Relaxed structures from a DFT study of the asymmetric 8.9° tilt grain boundary about [111], (0 1 -1)/(1 5 -6) in fcc Ir

They can include metastable forms and reference structures, such as a clean host or a free molecule. Learned potentials proposed many of the starting structures, and made any amorphous part.

A form of the boundary (Ir393), relaxed in r2SCAN:
393
Lattice="6.6597 0 0.0003 2.2199 17.3731 0.0039 2.2364 2.4719 48.8111" pbc="T T T"
Ir 2.22 0.789 0.015
Ir 6.662 2.366 0.045
Ir 2.22 5.523 0.048
Ir 6.66 7.105 0.029
Ir 4.44 8.687 0
Ir 4.44 3.944 0.056
Ir 6.656 9.472 1.342
Ir 4.437 11.056 1.313
Ir 2.219 12.636 1.297
Ir 6.662 14.219 1.304
Ir 4.445 15.801 1.326
Ir 4.443 1.58 1.391
Ir 2.222 3.157 1.414
Ir 6.659 4.734 1.412
Ir 4.436 6.31 1.397
Ir 2.216 7.889 1.369
Ir 8.885 17.38 1.36
Ir 4.442 13.427 2.645
Ir 6.652 7.099 2.744
Ir 4.432 8.676 2.711
Ir 2.213 10.256 2.675
Ir 6.656 11.842 2.655
Ir 2.225 15.011 2.658
Ir 6.67 16.596 2.718
Ir 2.23 0.805 2.755
Ir 6.664 2.379 2.775
Ir 4.44 3.949 2.781
Ir 2.216 5.523 2.767
Ir 4.432 11.042 4.013
Ir 2.217 12.627 3.987
Ir 6.661 14.216 4.01
Ir 4.446 15.806 4.025
Ir 4.451 1.601 4.132
Ir 2.225 3.173 4.147
Ir 6.66 4.74 4.139
Ir 4.432 6.303 4.124
Ir 2.209 7.876 4.089
Ir 6.65 9.458 4.051
Ir 8.895 17.395 4.08
Ir 6.65 11.829 5.338
Ir 4.435 13.424 5.316
Ir 2.223 15.011 5.319
Ir 4.426 8.655 5.427
Ir 2.208 10.239 5.376
Ir 6.673 16.612 5.415
Ir 2.244 0.828 5.479
Ir 6.677 2.394 5.51
Ir 4.446 3.954 5.523
Ir 2.213 5.515 5.514
Ir 6.648 7.085 5.476
Ir 2.202 12.628 6.646
Ir 4.426 11.04 6.693
Ir 6.652 14.228 6.679
Ir 4.46 15.828 6.717
Ir 2.21 7.855 6.816
Ir 6.644 9.45 6.758
Ir 8.901 17.424 6.792
Ir 4.466 1.624 6.893
Ir 2.238 3.182 6.914
Ir 6.659 4.732 6.91
Ir 4.432 6.282 6.878
Ir 6.653 11.845 8.002
Ir 4.429 13.439 7.953
Ir 8.866 15.043 7.953
Ir 4.423 8.653 8.142
Ir 2.207 10.24 8.058
Ir 6.661 16.625 8.124
Ir 2.249 0.833 8.229
Ir 6.652 7.078 8.23
Ir 6.684 2.4 8.275
Ir 4.442 3.937 8.345
Ir 2.215 5.484 8.306
Ir 4.43 11.056 9.344
Ir 2.209 12.655 9.281
Ir 6.648 9.479 9.443
Ir 6.642 14.251 9.36
Ir 4.41 15.811 9.371
Ir 2.214 7.885 9.542
Ir 8.933 17.409 9.49
Ir 4.45 1.566 9.642
Ir 4.435 6.295 9.648
Ir 6.659 4.694 9.745
Ir 2.208 3.094 9.836
Ir 4.45 13.444 10.549
Ir 8.813 14.999 10.506
Ir 6.65 11.9 10.639
Ir 2.211 10.315 10.722
Ir 4.439 8.736 10.839
Ir 6.659 7.153 10.956
Ir 2.215 5.562 11.079
Ir 4.463 3.934 11.203
Ir 6.692 2.176 11.322
Ir 2.506 0.86 11.416
Ir 7.42 17.184 11.523
Ir 5.512 15.67 11.638
Ir 2.198 12.743 11.87
Ir 4.443 11.193 11.995
Ir 6.647 9.635 12.121
Ir 2.212 8.069 12.251
Ir 4.438 6.481 12.385
Ir 6.658 4.892 12.529
Ir 2.201 3.295 12.666
Ir 8.815 15.201 12.858
Ir 4.442 1.826 13.112
Ir 4.444 13.661 13.062
Ir 6.647 12.128 13.214
Ir 2.208 10.551 13.391
Ir 4.431 8.991 13.536
Ir 8.926 17.731 13.504
Ir 6.653 7.432 13.683
Ir 2.214 5.874 13.838
Ir 4.41 16.18 13.858
Ir 4.443 4.356 14.036
Ir 6.64 14.647 14.112
Ir 6.686 2.864 14.353
Ir 8.862 13.094 14.442
Ir 2.247 1.335 14.635
Ir 4.424 11.519 14.638
Ir 6.64 9.965 14.795
Ir 2.207 8.407 14.97
Ir 6.657 17.173 14.975
Ir 4.429 6.864 15.146
Ir 6.661 5.352 15.353
Ir 8.863 15.65 15.381
Ir 2.239 3.838 15.585
Ir 4.427 14.082 15.632
Ir 4.466 2.317 15.835
Ir 6.647 12.518 15.837
Ir 2.199 10.946 16.046
Ir 4.418 9.396 16.234
Ir 8.902 18.164 16.176
Ir 6.647 7.868 16.419
Ir 4.458 16.618 16.488
Ir 2.213 6.325 16.626
Ir 6.651 15.059 16.775
Ir 4.446 4.803 16.854
Ir 6.676 3.285 17.098
Ir 8.859 13.503 17.059
Ir 4.422 11.951 17.269
Ir 2.245 1.757 17.364
Ir 6.643 10.401 17.471
Ir 2.208 8.84 17.683
Ir 6.674 17.589 17.665
Ir 4.434 7.304 17.887
Ir 8.885 16.042 18.001
Ir 6.663 5.782 18.112
Ir 2.23 4.25 18.341
Ir 4.435 14.493 18.252
Ir 6.65 12.936 18.487
Ir 4.458 2.72 18.59
Ir 2.209 11.383 18.71
Ir 6.679 1.187 18.875
Ir 4.428 9.834 18.921
Ir 6.651 8.295 19.134
Ir 4.449 17.018 19.167
Ir 2.219 6.757 19.356
Ir 6.664 15.47 19.426
Ir 4.446 5.219 19.584
Ir 8.878 13.925 19.699
Ir 6.671 3.688 19.824
Ir 4.435 12.376 19.927
Ir 2.237 2.158 20.075
Ir 6.653 10.826 20.151
Ir 6.676 17.994 20.347
Ir 2.214 9.279 20.375
Ir 4.437 7.737 20.597
Ir 8.891 16.456 20.644
Ir 6.662 6.199 20.823
Ir 4.447 14.911 20.902
Ir 2.228 4.664 21.057
Ir 6.659 13.364 21.145
Ir 4.452 3.129 21.312
Ir 8.876 11.815 21.38
Ir 6.674 1.599 21.574
Ir 4.438 10.27 21.603
Ir 6.66 8.725 21.829
Ir 4.453 17.434 21.843
Ir 2.222 7.18 22.059
Ir 6.669 15.892 22.109
Ir 4.447 5.643 22.29
Ir 8.884 14.349 22.364
Ir 6.671 4.106 22.537
Ir 4.441 12.804 22.601
Ir 2.231 2.57 22.791
Ir 6.661 11.258 22.832
Ir 2.224 9.711 23.063
Ir 6.671 18.407 23.052
Ir 4.446 8.167 23.291
Ir 8.888 16.872 23.322
Ir 6.667 6.624 23.523
Ir 4.447 15.33 23.577
Ir 2.231 5.084 23.761
Ir 6.667 13.789 23.822
Ir 4.45 3.545 24.011
Ir 8.887 12.246 24.06
Ir 6.669 2.01 24.275
Ir 4.448 10.7 24.291
Ir 6.67 9.156 24.519
Ir 4.449 17.846 24.536
Ir 2.231 7.61 24.75
Ir 6.668 16.31 24.799
Ir 4.452 6.067 24.988
Ir 8.887 14.772 25.049
Ir 6.671 4.525 25.233
Ir 4.451 13.232 25.287
Ir 2.231 2.984 25.489
Ir 6.672 11.689 25.52
Ir 8.894 10.145 25.748
Ir 4.447 1.449 25.759
Ir 4.457 8.598 25.978
Ir 8.887 17.286 26.019
Ir 6.677 7.051 26.21
Ir 4.447 15.75 26.273
Ir 2.234 5.507 26.446
Ir 6.671 14.213 26.521
Ir 4.45 3.964 26.702
Ir 8.896 12.675 26.751
Ir 6.665 2.421 26.967
Ir 4.459 11.13 26.981
Ir 6.68 9.586 27.208
Ir 4.444 18.257 27.236
Ir 2.242 8.041 27.431
Ir 6.666 16.727 27.498
Ir 4.459 6.491 27.665
Ir 8.89 15.192 27.754
Ir 6.671 4.944 27.908
Ir 4.456 13.656 27.987
Ir 2.227 3.399 28.166
Ir 6.681 12.119 28.214
Ir 8.904 10.577 28.435
Ir 4.442 1.862 28.463
Ir 4.465 9.03 28.659
Ir 8.881 17.698 28.735
Ir 6.683 7.48 28.883
Ir 4.447 16.168 28.986
Ir 2.24 5.931 29.111
Ir 6.672 14.636 29.227
Ir 4.454 4.385 29.385
Ir 8.899 13.099 29.454
Ir 6.669 2.837 29.644
Ir 4.467 11.561 29.677
Ir 6.69 10.022 29.89
Ir 4.439 18.669 29.935
Ir 8.909 8.473 30.101
Ir 6.661 17.136 30.221
Ir 4.468 6.92 30.323
Ir 8.888 15.605 30.469
Ir 6.684 5.362 30.559
Ir 4.455 14.074 30.698
Ir 2.233 3.813 30.81
Ir 6.684 12.551 30.923
Ir 4.445 2.267 31.145
Ir 8.91 11.016 31.127
Ir 4.475 9.455 31.339
Ir 8.873 18.099 31.446
Ir 6.696 7.905 31.541
Ir 4.442 16.571 31.713
Ir 2.259 6.353 31.752
Ir 4.467 4.796 32.035
Ir 6.672 15.053 31.956
Ir 8.906 13.531 32.184
Ir 6.66 3.238 32.322
Ir 4.471 11.988 32.392
Ir 2.216 1.691 32.635
Ir 6.7 10.46 32.576
Ir 8.919 8.91 32.764
Ir 4.471 7.338 32.973
Ir 6.652 17.538 32.975
Ir 6.691 5.773 33.179
Ir 8.879 16.017 33.225
Ir 2.255 4.206 33.43
Ir 4.457 14.503 33.457
Ir 6.689 12.992 33.665
Ir 4.461 2.683 33.836
Ir 8.911 11.449 33.84
Ir 4.478 9.891 34.015
Ir 6.694 8.337 34.173
Ir 8.871 18.521 34.176
Ir 2.256 6.762 34.368
Ir 4.432 16.992 34.458
Ir 4.478 5.208 34.698
Ir 6.675 15.5 34.774
Ir 6.708 3.676 34.953
Ir 8.904 13.981 34.972
Ir 4.465 12.423 35.128
Ir 2.192 2.125 35.307
Ir 6.687 10.865 35.275
Ir 8.91 9.305 35.42
Ir 4.472 7.727 35.596
Ir 6.674 6.195 35.749
Ir 6.676 18.03 35.698
Ir 2.303 4.654 35.953
Ir 8.917 16.56 36.145
Ir 4.461 14.964 36.281
Ir 6.68 13.374 36.425
Ir 8.906 11.786 36.559
Ir 4.471 10.221 36.689
Ir 6.675 8.663 36.816
Ir 8.92 7.113 36.94
Ir 5.606 4.186 37.172
Ir 3.698 2.672 37.288
Ir 8.612 18.996 37.394
Ir 4.426 17.68 37.489
Ir 6.655 15.922 37.608
Ir 8.903 14.293 37.731
Ir 4.459 12.703 37.854
Ir 6.679 11.119 37.972
Ir 8.907 9.54 38.088
Ir 4.469 7.955 38.171
Ir 2.305 4.856 38.304
Ir 6.668 6.412 38.262
Ir 8.91 16.762 38.974
Ir 4.459 15.162 39.066
Ir 6.683 13.561 39.163
Ir 6.668 18.29 39.169
Ir 2.185 2.447 39.32
Ir 8.904 11.971 39.269
Ir 6.709 4.044 39.44
Ir 4.47 10.377 39.368
Ir 4.476 5.605 39.451
Ir 8.909 7.201 39.53
Ir 6.688 8.8 39.467
Ir 8.903 14.372 40.504
Ir 6.676 15.918 40.466
Ir 4.434 17.456 40.536
Ir 4.466 12.778 40.581
Ir 8.869 19.023 40.582
Ir 4.458 3.231 40.686
Ir 6.695 11.203 40.669
Ir 4.465 8.011 40.809
Ir 8.912 9.615 40.753
Ir 2.252 4.812 40.857
Ir 6.689 6.416 40.857
Ir 6.686 13.574 41.933
Ir 4.459 15.124 41.901
Ir 8.88 16.674 41.897
Ir 6.652 18.231 41.917
Ir 2.217 2.432 42.018
Ir 8.908 12.001 41.995
Ir 6.658 4.028 42.093
Ir 4.466 5.628 42.131
Ir 6.692 8.816 42.117
Ir 4.474 10.406 42.052
Ir 8.916 7.228 42.165
Ir 4.471 12.77 43.334
Ir 8.906 14.341 43.297
Ir 6.672 15.901 43.288
Ir 4.441 17.462 43.3
Ir 8.874 19.028 43.331
Ir 4.445 3.243 43.395
Ir 8.91 9.616 43.435
Ir 6.692 11.201 43.384
Ir 8.895 4.845 43.492
Ir 6.683 6.432 43.495
Ir 4.468 8.026 43.473
Ir 2.223 2.461 44.731
Ir 8.909 11.98 44.722
Ir 6.686 13.553 44.686
Ir 4.458 15.116 44.672
Ir 8.893 16.683 44.664
Ir 6.667 18.254 44.678
Ir 6.673 4.049 44.786
Ir 4.457 5.64 44.8
Ir 8.901 7.229 44.824
Ir 6.686 8.813 44.798
Ir 4.468 10.398 44.76
Ir 8.902 14.333 46.044
Ir 6.678 15.907 46.03
Ir 4.454 17.477 46.035
Ir 4.448 3.26 46.092
Ir 8.905 9.6 46.135
Ir 6.686 11.18 46.099
Ir 4.466 12.757 46.067
Ir 8.888 19.051 46.056
Ir 8.893 4.845 46.152
Ir 6.676 6.428 46.165
Ir 4.463 8.013 46.155
Ir 8.902 11.967 47.442
Ir 6.682 13.546 47.414
Ir 4.459 15.122 47.398
Ir 8.896 16.699 47.396
Ir 6.675 18.275 47.419
Ir 2.233 2.476 47.45
Ir 6.673 4.054 47.485
Ir 4.456 5.636 47.506
Ir 8.899 7.219 47.513
Ir 6.681 8.8 47.497
Ir 4.462 10.383 47.468
Ir 4.458 12.75 48.782
Ir 8.898 14.333 48.762
Ir 6.678 15.912 48.754
Ir 4.457 17.49 48.765
Ir 8.898 19.067 48.796

A form of the boundary (Ir390), relaxed in r2SCAN:
390
Lattice="6.6597 0 0.0002 2.2199 17.3731 -0.0026 -2.1671 5.7516 48.4798" pbc="T T T"
Ir 5.545 11.449 0.634
Ir 3.324 13.033 0.629
Ir 7.766 14.611 0.637
Ir 1.111 0.398 0.681
Ir 5.555 1.974 0.709
Ir 3.337 3.553 0.723
Ir 1.114 5.131 0.727
Ir 5.551 6.708 0.712
Ir 3.328 8.291 0.687
Ir 7.765 9.87 0.658
Ir 5.55 16.19 0.654
Ir 5.544 9.075 2.029
Ir 3.324 10.655 1.997
Ir 7.764 12.239 1.982
Ir 5.548 13.822 1.981
Ir 3.332 15.402 2.001
Ir 7.775 16.984 2.044
Ir 3.335 1.193 2.069
Ir 1.117 2.77 2.084
Ir 5.554 4.344 2.092
Ir 3.331 5.919 2.08
Ir 1.106 7.497 2.059
Ir 5.54 11.44 3.337
Ir 3.322 13.027 3.327
Ir 7.768 14.61 3.348
Ir 1.118 0.406 3.399
Ir 5.564 1.988 3.431
Ir 5.548 6.703 3.434
Ir 3.324 8.279 3.407
Ir 1.102 9.858 3.371
Ir 5.549 16.197 3.369
Ir 3.339 3.566 3.455
Ir 1.114 5.135 3.453
Ir 5.539 9.058 4.745
Ir 3.315 10.644 4.7
Ir 7.752 12.226 4.666
Ir 5.54 13.813 4.653
Ir 3.329 15.413 4.711
Ir 7.774 16.997 4.742
Ir 3.349 1.209 4.775
Ir 1.132 2.781 4.813
Ir 5.565 4.349 4.824
Ir 3.336 5.924 4.812
Ir 1.103 7.487 4.789
Ir 5.53 11.428 6.023
Ir 3.31 13.017 5.993
Ir 7.759 14.617 6.029
Ir 3.322 8.269 6.133
Ir 1.094 9.847 6.078
Ir 5.551 16.212 6.064
Ir 3.344 17.794 6.114
Ir 5.577 2.005 6.172
Ir 3.356 3.579 6.186
Ir 1.123 5.14 6.201
Ir 5.549 6.692 6.184
Ir 7.754 12.23 7.338
Ir 5.527 13.806 7.302
Ir 3.314 10.637 7.395
Ir 3.299 15.42 7.383
Ir 7.751 17.003 7.448
Ir 3.364 1.212 7.525
Ir 1.157 2.801 7.55
Ir 1.107 7.474 7.55
Ir 5.54 9.044 7.47
Ir 5.572 4.362 7.591
Ir 3.33 5.917 7.591
Ir 3.289 13.057 8.641
Ir 5.538 11.438 8.681
Ir 7.725 14.606 8.695
Ir 5.542 16.163 8.709
Ir 1.1 9.859 8.776
Ir 3.338 17.809 8.769
Ir 5.635 1.993 8.862
Ir 3.343 3.586 8.902
Ir 3.324 8.286 8.872
Ir 5.549 6.681 8.974
Ir 1.116 5.104 9.055
Ir 5.511 13.819 9.905
Ir 1.094 12.264 9.979
Ir 3.17 15.385 10.041
Ir 3.319 10.707 10.066
Ir 5.546 9.111 10.173
Ir 1.115 7.529 10.292
Ir 3.34 5.925 10.421
Ir 1.239 2.745 10.507
Ir 5.565 4.317 10.524
Ir 3.896 1.836 10.711
Ir 1.82 17.721 10.85
Ir 6.921 15.872 10.994
Ir 4.757 17.251 10.961
Ir 3.318 13.129 11.233
Ir 5.548 11.56 11.339
Ir 1.097 10.001 11.46
Ir 3.329 8.441 11.593
Ir 5.558 6.85 11.718
Ir 1.115 5.268 11.868
Ir 3.333 3.789 12.257
Ir 5.557 14.004 12.402
Ir 5.609 2.242 12.559
Ir 1.122 12.502 12.553
Ir 3.315 10.924 12.73
Ir 5.55 9.361 12.877
Ir 3.332 18.084 12.905
Ir 1.115 7.809 13.03
Ir 3.335 6.289 13.205
Ir 5.591 16.497 13.22
Ir 5.582 4.766 13.447
Ir 1.116 14.986 13.452
Ir 1.158 3.232 13.751
Ir 3.317 13.473 13.755
Ir 3.373 1.689 14.026
Ir 5.546 11.882 13.979
Ir 1.108 10.336 14.141
Ir 3.332 8.786 14.325
Ir 7.796 17.516 14.327
Ir 5.556 7.252 14.506
Ir 3.332 15.98 14.608
Ir 1.13 5.721 14.709
Ir 3.367 4.217 14.969
Ir 5.541 14.436 14.956
Ir 5.588 2.68 15.236
Ir 1.113 12.89 15.176
Ir 3.326 11.333 15.387
Ir 3.365 18.509 15.514
Ir 5.546 9.771 15.581
Ir 1.109 8.242 15.768
Ir 5.577 16.973 15.821
Ir 3.341 6.706 15.99
Ir 1.131 15.428 16.091
Ir 5.574 5.175 16.213
Ir 3.345 13.883 16.376
Ir 1.144 3.648 16.471
Ir 5.551 12.317 16.616
Ir 3.364 2.115 16.742
Ir 1.11 10.773 16.818
Ir 3.334 9.225 17.018
Ir 7.799 17.953 17.014
Ir 5.561 7.677 17.242
Ir 3.355 16.413 17.293
Ir 1.127 6.149 17.462
Ir 5.567 14.859 17.59
Ir 3.357 4.624 17.702
Ir 1.121 13.307 17.822
Ir 5.586 3.09 17.964
Ir 3.335 11.757 18.052
Ir 3.362 18.925 18.238
Ir 5.558 10.206 18.268
Ir 1.12 8.662 18.479
Ir 5.578 17.385 18.506
Ir 3.345 7.127 18.709
Ir 1.135 15.839 18.759
Ir 5.569 5.59 18.945
Ir 3.348 14.294 19.031
Ir 1.139 4.058 19.183
Ir 5.561 12.745 19.272
Ir 3.363 2.526 19.434
Ir 1.122 11.196 19.493
Ir 3.34 9.649 19.717
Ir 7.8 18.362 19.696
Ir 5.563 8.107 19.942
Ir 3.361 16.822 19.959
Ir 1.128 6.569 20.174
Ir 5.578 15.28 20.238
Ir 3.352 5.033 20.426
Ir 1.131 13.734 20.48
Ir 5.578 3.501 20.673
Ir 3.347 12.185 20.717
Ir 5.565 10.636 20.947
Ir 3.36 19.34 20.93
Ir 1.124 9.092 21.172
Ir 5.581 17.803 21.19
Ir 3.348 7.551 21.406
Ir 1.14 16.264 21.442
Ir 5.572 6.013 21.651
Ir 3.356 14.72 21.694
Ir 1.135 4.479 21.899
Ir 5.572 13.172 21.942
Ir 3.359 2.944 22.148
Ir 1.13 11.625 22.17
Ir 3.348 10.078 22.404
Ir 1.139 18.779 22.404
Ir 5.569 8.533 22.638
Ir 3.359 17.241 22.659
Ir 1.132 6.993 22.877
Ir 5.579 15.701 22.913
Ir 3.353 5.455 23.125
Ir 1.138 14.159 23.155
Ir 5.575 3.918 23.375
Ir 3.355 12.611 23.396
Ir 5.574 11.065 23.629
Ir 3.359 19.757 23.623
Ir 1.133 9.519 23.861
Ir 5.581 18.221 23.878
Ir 3.352 7.975 24.103
Ir 1.141 16.682 24.132
Ir 5.573 6.436 24.348
Ir 3.362 15.142 24.378
Ir 1.134 4.896 24.603
Ir 5.582 13.598 24.62
Ir 3.355 3.36 24.858
Ir 1.14 12.052 24.851
Ir 3.359 10.506 25.085
Ir 1.139 19.199 25.106
Ir 5.576 8.959 25.325
Ir 3.361 17.662 25.356
Ir 1.136 7.416 25.568
Ir 5.582 16.124 25.604
Ir 3.355 5.876 25.822
Ir 1.145 14.584 25.842
Ir 5.575 4.338 26.077
Ir 3.366 13.04 26.077
Ir 5.584 11.492 26.31
Ir 3.355 20.173 26.333
Ir 1.142 9.945 26.539
Ir 5.579 18.638 26.582
Ir 3.359 8.397 26.787
Ir 1.142 17.104 26.83
Ir 5.574 6.854 27.039
Ir 3.366 15.566 27.075
Ir 1.133 5.314 27.291
Ir 5.59 14.025 27.308
Ir 1.149 12.481 27.534
Ir 3.354 3.777 27.551
Ir 3.367 10.932 27.764
Ir 1.136 19.616 27.808
Ir 5.583 9.383 28.001
Ir 3.362 18.084 28.055
Ir 1.136 7.837 28.242
Ir 5.586 16.548 28.307
Ir 3.353 6.295 28.522
Ir 1.151 15.01 28.538
Ir -1.086 4.755 28.785
Ir 3.374 13.468 28.763
Ir 5.592 11.921 28.988
Ir 3.352 20.591 29.046
Ir 1.153 10.372 29.209
Ir 5.576 19.059 29.298
Ir 3.366 8.823 29.45
Ir 1.145 17.527 29.536
Ir 5.58 7.278 29.722
Ir 3.369 15.99 29.772
Ir 1.136 5.732 29.975
Ir 5.594 14.455 30.001
Ir 3.352 4.192 30.243
Ir 1.156 12.912 30.213
Ir 3.379 11.36 30.429
Ir 1.128 20.027 30.517
Ir 5.593 9.81 30.658
Ir 3.357 18.493 30.779
Ir 1.147 8.258 30.89
Ir 5.587 16.968 31.019
Ir 3.359 6.704 31.188
Ir 1.153 15.441 31.239
Ir -1.085 5.164 31.467
Ir 3.381 13.892 31.463
Ir 5.604 12.344 31.663
Ir 3.351 21.002 31.738
Ir 1.163 10.8 31.865
Ir 5.57 19.469 32.01
Ir 3.369 9.234 32.105
Ir 1.14 17.942 32.267
Ir 5.583 7.689 32.39
Ir 3.373 16.411 32.491
Ir 1.138 6.144 32.66
Ir 5.605 14.875 32.713
Ir 1.169 13.346 32.9
Ir 3.349 4.608 32.967
Ir 3.389 11.784 33.093
Ir 1.126 20.438 33.245
Ir 5.602 10.227 33.305
Ir 1.173 8.682 33.525
Ir 3.347 18.9 33.512
Ir 5.584 17.396 33.772
Ir 3.382 7.138 33.873
Ir 1.158 15.865 33.975
Ir -1.082 5.601 34.154
Ir 3.382 14.331 34.156
Ir 5.606 12.781 34.34
Ir 1.168 11.235 34.502
Ir 3.341 21.428 34.455
Ir 3.397 9.644 34.726
Ir 5.557 19.885 34.73
Ir 5.598 8.132 35.029
Ir 1.132 18.351 35.034
Ir 1.123 6.621 35.261
Ir 3.379 16.828 35.276
Ir 5.599 15.309 35.451
Ir 3.382 5.033 35.576
Ir 1.164 13.756 35.604
Ir 3.399 12.193 35.751
Ir 5.592 10.615 35.928
Ir 1.105 20.875 35.922
Ir 1.157 9.114 36.078
Ir 3.381 19.328 36.224
Ir 5.599 17.849 36.612
Ir 1.156 16.267 36.763
Ir 3.385 14.676 36.887
Ir 5.617 13.116 37.021
Ir 1.166 11.557 37.141
Ir 3.397 9.988 37.248
Ir 1.957 5.866 37.52
Ir -0.207 7.245 37.487
Ir 4.895 5.396 37.631
Ir 2.818 21.281 37.77
Ir 1.149 18.8 37.957
Ir 5.476 20.372 37.974
Ir 3.374 17.193 38.06
Ir 5.599 15.588 38.189
Ir 1.169 14.006 38.308
Ir 3.544 7.732 38.44
Ir 3.395 12.41 38.415
Ir 5.62 10.853 38.501
Ir 1.204 9.298 38.576
Ir 5.598 18.013 39.426
Ir 1.165 16.436 39.506
Ir 3.39 14.831 39.609
Ir 3.371 19.531 39.579
Ir 1.079 21.124 39.619
Ir 3.376 5.308 39.711
Ir 5.614 13.258 39.705
Ir 1.172 6.955 39.772
Ir -1.011 8.511 39.785
Ir 3.425 10.061 39.84
Ir 1.176 11.679 39.799
Ir 5.607 15.643 40.931
Ir 3.384 17.2 40.89
Ir 1.142 18.755 40.89
Ir 5.557 20.316 40.931
Ir -1.037 6.114 41.033
Ir 1.174 14.074 41.01
Ir 3.35 21.905 40.956
Ir 3.416 7.697 41.098
Ir -1.04 10.888 41.143
Ir 3.401 12.481 41.086
Ir 1.187 9.312 41.179
Ir 3.392 14.849 42.348
Ir 1.165 16.425 42.297
Ir 5.591 17.978 42.28
Ir 3.358 19.538 42.295
Ir 1.137 21.112 42.309
Ir 3.37 5.323 42.367
Ir 1.163 6.906 42.416
Ir 5.62 13.27 42.403
Ir -1.044 8.5 42.451
Ir 3.404 10.1 42.488
Ir 1.184 11.69 42.457
Ir -1.06 6.12 43.738
Ir 1.176 14.059 43.736
Ir 5.612 15.63 43.692
Ir 3.378 17.193 43.668
Ir 1.15 18.768 43.657
Ir 5.582 20.336 43.668
Ir 3.365 21.909 43.705
Ir 3.385 7.705 43.77
Ir 1.174 9.304 43.828
Ir -1.038 10.891 43.814
Ir 3.399 12.473 43.781
Ir 1.166 16.414 45.047
Ir 5.6 17.983 45.027
Ir 3.375 19.552 45.026
Ir 1.15 21.129 45.05
Ir 1.165 6.921 45.112
Ir -1.054 8.507 45.133
Ir 1.174 11.677 45.143
Ir 5.612 13.259 45.11
Ir 3.39 14.838 45.074
Ir 5.597 22.711 45.082
Ir 3.392 10.09 45.154
Ir -1.061 6.133 46.436
Ir 5.608 15.62 46.421
Ir 3.384 17.198 46.401
Ir 1.16 18.773 46.389
Ir 5.597 20.347 46.397
Ir 3.379 21.924 46.412
Ir 3.382 7.715 46.48
Ir 1.166 9.295 46.499
Ir -1.05 10.878 46.499
Ir 3.39 12.463 46.484
Ir 1.17 14.043 46.452
Ir 1.164 6.927 47.827
Ir -1.052 8.506 47.844
Ir 1.17 11.668 47.847
Ir -1.051 13.247 47.823
Ir 3.386 14.827 47.794
Ir 1.163 16.409 47.769
Ir 5.6 17.987 47.754
Ir 3.377 19.564 47.758
Ir 1.159 21.143 47.772
Ir 5.603 22.72 47.8
Ir 3.39 10.084 47.852
